Relaxed structures from a DFT study of the gas-phase silylation IrH(CO)4 + Si2H6 → Ir(SiH3)(CO)4 + SiH4

They can include metastable forms and fragments. Learned potentials proposed many of the starting structures.

A free molecule (4 C, 3 H, 1 Ir, 4 O and 1 Si atoms, singlet), relaxed in ωB97X-D3(BJ):
13
pbc="F F F"
Ir -0.115 0.578 0.211
C -0.48 2.401 0.877
O -0.689 3.45 1.259
C 1.32 0.174 1.45
O 2.17 -0.096 2.163
C -1.88 -0.144 0.563
O -2.907 -0.602 0.757
C 0.336 1.092 -1.603
O 0.606 1.359 -2.679
Si 0.335 -1.676 -0.612
H -0.452 -1.973 -1.839
H -0.016 -2.706 0.402
H 1.772 -1.856 -0.95
